Relaxed surfaces of AgY3F10 (Fm-3m)

Miller indices refer to the conventional cell with roughly a = 11.5 Å. A slab's termination, or an adsorbate's site, needn't be the most stable one. Unless it was free, the lattice is the bulk crystal's, which may come from another functional.

A (111) slab (4 Ag, 40 F and 12 Y atoms), relaxed in r2SCAN with the first 22 atoms held:
56
Lattice="8.1161 0 0 -4.0581 7.0288 0 0 0 27.0444" pbc="T T F"
F 0 4.686 11.258
Ag 0 0 11.865
Y -1.953 3.559 11.928
Y 1.953 3.559 11.928
Y 0 6.94 11.928
F 2.708 1.563 12.413
F 5.408 1.563 12.413
F 4.058 3.902 12.413
F 0 2.551 12.768
F -1.848 5.753 12.768
F 1.848 5.753 12.768
F -1.848 3.619 14.277
F 1.848 3.619 14.277
F 0 6.82 14.277
F 1.35 0.779 14.631
F 6.766 0.779 14.631
F 4.058 5.47 14.631
Y 0 2.431 15.116
Y -1.953 5.813 15.116
Y 1.953 5.813 15.116
Ag 4.058 2.343 15.179
F 0 4.686 15.786
F 0 1.825 7.584
F -2.478 6.116 7.584
F 2.478 6.116 7.584
F 4.058 0.728 7.914
F 2.66 3.15 7.914
F 5.457 3.15 7.914
Y 1.918 1.107 8.48
Y 6.199 1.107 8.48
Y 4.058 4.815 8.48
Ag 0 4.686 8.823
F 0 0 9.46
F -1.366 2.371 10.187
F 1.366 2.371 10.187
F -2.688 4.66 10.187
F 2.688 4.66 10.187
F -1.322 7.027 10.187
F 1.322 7.027 10.187
F -1.322 2.345 16.857
F 1.322 2.345 16.857
F -2.688 4.712 16.857
F 2.688 4.712 16.857
F -1.366 7.001 16.857
F 1.366 7.001 16.857
F 4.058 2.343 17.584
Ag 0 4.686 18.221
Y 2.14 1.236 18.564
Y 5.976 1.236 18.564
Y 4.058 4.557 18.564
F 0 1.615 19.13
F -2.66 6.221 19.13
F 2.66 6.221 19.13
F 4.058 0.518 19.461
F 2.478 3.255 19.461
F 5.638 3.255 19.461

A (111) slab with CO added as an adsorbate (4 Ag, 1 C, 40 F, 1 O and 12 Y atoms), relaxed in r2SCAN with the first 39 atoms held:
58
Lattice="8.1161 0 0 -4.0581 7.0288 0 0 0 27.0444" pbc="T T F"
F 0 1.825 6.334
F -2.478 6.116 6.334
F 2.478 6.116 6.334
F 4.058 0.728 6.664
F 2.66 3.15 6.664
F 5.457 3.15 6.664
Y 1.918 1.107 7.23
Y 6.199 1.107 7.23
Y 4.058 4.815 7.23
Ag 0 4.686 7.573
F 0 0 8.21
F -1.366 2.371 8.937
F 1.366 2.371 8.937
F -2.688 4.66 8.937
F 2.688 4.66 8.937
F -1.322 7.027 8.937
F 1.322 7.027 8.937
F 0 4.686 10.008
Ag 0 0 10.615
Y -1.953 3.559 10.678
Y 1.953 3.559 10.678
Y 0 6.94 10.678
F 2.708 1.563 11.163
F 5.408 1.563 11.163
F 4.058 3.902 11.163
F 0 2.551 11.518
F -1.848 5.753 11.518
F 1.848 5.753 11.518
F -1.848 3.619 13.027
F 1.848 3.619 13.027
F 0 6.82 13.027
F 1.35 0.779 13.381
F 6.766 0.779 13.381
F 4.058 5.47 13.381
Ag 4.058 2.343 13.929
Y 0 2.431 13.866
Y -1.953 5.813 13.866
Y 1.953 5.813 13.866
F 0 4.686 14.536
F 2.657 0.014 15.578
F -1.312 2.329 15.607
F 1.316 2.394 15.642
F 2.644 4.693 15.642
F 5.376 4.721 15.579
F 1.384 6.998 15.608
F 4.077 2.333 16.315
Ag 0.477 4.418 16.9
Y 2.181 1.2 17.331
Y 6.001 1.221 17.325
Y 4.11 4.54 17.331
F 0.034 1.576 17.887
F -2.641 6.211 17.916
F 2.709 6.21 17.888
F 2.549 3.214 18.237
F 4.088 0.597 18.279
F 5.587 3.19 18.279
C -0.182 4.795 18.804
O -0.412 4.93 19.897

A (111) slab with CO added as an adsorbate (4 Ag, 1 C, 40 F, 1 O and 12 Y atoms), relaxed in r2SCAN with the first 39 atoms held:
58
Lattice="8.1161 0 0 -4.0581 7.0288 0 0 0 27.0444" pbc="T T F"
F 0 1.825 6.334
F -2.478 6.116 6.334
F 2.478 6.116 6.334
F 4.058 0.728 6.664
F 2.66 3.15 6.664
F 5.457 3.15 6.664
Y 1.918 1.107 7.23
Y 6.199 1.107 7.23
Y 4.058 4.815 7.23
Ag 0 4.686 7.573
F 0 0 8.21
F -1.366 2.371 8.937
F 1.366 2.371 8.937
F -2.688 4.66 8.937
F 2.688 4.66 8.937
F -1.322 7.027 8.937
F 1.322 7.027 8.937
F 0 4.686 10.008
Ag 0 0 10.615
Y -1.953 3.559 10.678
Y 1.953 3.559 10.678
Y 0 6.94 10.678
F 2.708 1.563 11.163
F 5.408 1.563 11.163
F 4.058 3.902 11.163
F 0 2.551 11.518
F -1.848 5.753 11.518
F 1.848 5.753 11.518
F -1.848 3.619 13.027
F 1.848 3.619 13.027
F 0 6.82 13.027
F 1.35 0.779 13.381
F 6.766 0.779 13.381
F 4.058 5.47 13.381
Ag 4.058 2.343 13.929
Y 0 2.431 13.866
Y -1.953 5.813 13.866
Y 1.953 5.813 13.866
F 0 4.686 14.536
F -1.295 2.319 15.626
F 1.367 2.309 15.579
F -2.675 4.704 15.611
F 2.739 4.69 15.58
F -1.351 6.988 15.614
F 1.407 6.995 15.624
F 4.079 2.331 16.359
Ag -0.543 4.982 17.049
Y 6.001 1.222 17.344
Y 2.149 1.262 17.306
Y 4.038 4.537 17.306
F 0.044 1.572 17.899
F -2.608 6.191 17.878
F 2.721 6.207 17.9
F 4.044 0.409 18.153
F 5.729 3.326 18.15
F 2.628 3.169 18.334
C 6.24 1.073 20.106
O 6.422 0.954 21.208

A (111) slab with CO added as an adsorbate (4 Ag, 1 C, 40 F, 1 O and 12 Y atoms), relaxed in r2SCAN with the first 39 atoms held:
58
Lattice="8.1161 0 0 -4.0581 7.0288 0 0 0 27.0444" pbc="T T F"
F 0 1.825 6.334
F -2.478 6.116 6.334
F 2.478 6.116 6.334
F 4.058 0.728 6.664
F 2.66 3.15 6.664
F 5.457 3.15 6.664
Y 1.918 1.107 7.23
Y 6.199 1.107 7.23
Y 4.058 4.815 7.23
Ag 0 4.686 7.573
F 0 0 8.21
F -1.366 2.371 8.937
F 1.366 2.371 8.937
F -2.688 4.66 8.937
F 2.688 4.66 8.937
F -1.322 7.027 8.937
F 1.322 7.027 8.937
F 0 4.686 10.008
Ag 0 0 10.615
Y -1.953 3.559 10.678
Y 1.953 3.559 10.678
Y 0 6.94 10.678
F 2.708 1.563 11.163
F 5.408 1.563 11.163
F 4.058 3.902 11.163
F 0 2.551 11.518
F -1.848 5.753 11.518
F 1.848 5.753 11.518
F -1.848 3.619 13.027
F 1.848 3.619 13.027
F 0 6.82 13.027
F 1.35 0.779 13.381
F 6.766 0.779 13.381
F 4.058 5.47 13.381
Ag 4.058 2.343 13.929
Y 0 2.431 13.866
Y -1.953 5.813 13.866
Y 1.953 5.813 13.866
F 0 4.686 14.536
F 2.685 0.004 15.604
F 1.338 2.338 15.591
F 6.785 2.292 15.59
F -2.637 4.721 15.638
F 2.753 4.732 15.594
F 1.341 6.977 15.63
F 4.06 2.36 16.331
Ag -0.292 5.226 16.993
Y 5.99 1.248 17.315
Y 2.129 1.299 17.319
Y 4.065 4.566 17.325
F 0.008 1.602 17.909
F -2.603 6.227 17.879
F 2.702 6.245 17.892
F 4.053 0.502 18.179
F 5.606 3.233 18.248
F 2.583 3.223 18.301
O 0.054 4.568 19.365
C 0.082 3.747 20.141

A (111) slab (4 Ag, 40 F and 12 Y atoms), relaxed in r2SCAN with the first 39 atoms held:
56
Lattice="8.1161 0 0 -4.0581 7.0288 0 0 0 27.0444" pbc="T T F"
F 0 1.825 6.334
F -2.478 6.116 6.334
F 2.478 6.116 6.334
F 4.058 0.728 6.664
F 2.66 3.15 6.664
F 5.457 3.15 6.664
Y 1.918 1.107 7.23
Y 6.199 1.107 7.23
Y 4.058 4.815 7.23
Ag 0 4.686 7.573
F 0 0 8.21
F -1.366 2.371 8.937
F 1.366 2.371 8.937
F -2.688 4.66 8.937
F 2.688 4.66 8.937
F -1.322 7.027 8.937
F 1.322 7.027 8.937
F 0 4.686 10.008
Ag 0 0 10.615
Y -1.953 3.559 10.678
Y 1.953 3.559 10.678
Y 0 6.94 10.678
F 2.708 1.563 11.163
F 5.408 1.563 11.163
F 4.058 3.902 11.163
F 0 2.551 11.518
F -1.848 5.753 11.518
F 1.848 5.753 11.518
F -1.848 3.619 13.027
F 1.848 3.619 13.027
F 0 6.82 13.027
F 1.35 0.779 13.381
F 6.766 0.779 13.381
F 4.058 5.47 13.381
Ag 4.058 2.343 13.929
Y 0 2.431 13.866
Y -1.953 5.813 13.866
Y 1.953 5.813 13.866
F 0 4.686 14.536
F 2.658 0 15.594
F 6.771 2.282 15.59
F 1.313 2.365 15.621
F -2.708 4.702 15.592
F 2.716 4.711 15.608
F 1.35 6.962 15.637
F 4.062 2.34 16.344
Ag 0.616 4.829 17.038
Y 2.133 1.225 17.309
Y 5.976 1.244 17.325
Y 4.112 4.541 17.32
F -0.011 1.567 17.891
F -2.701 6.234 17.892
F 2.608 6.169 17.887
F 4.051 0.505 18.205
F 2.419 3.297 18.159
F 5.543 3.184 18.309
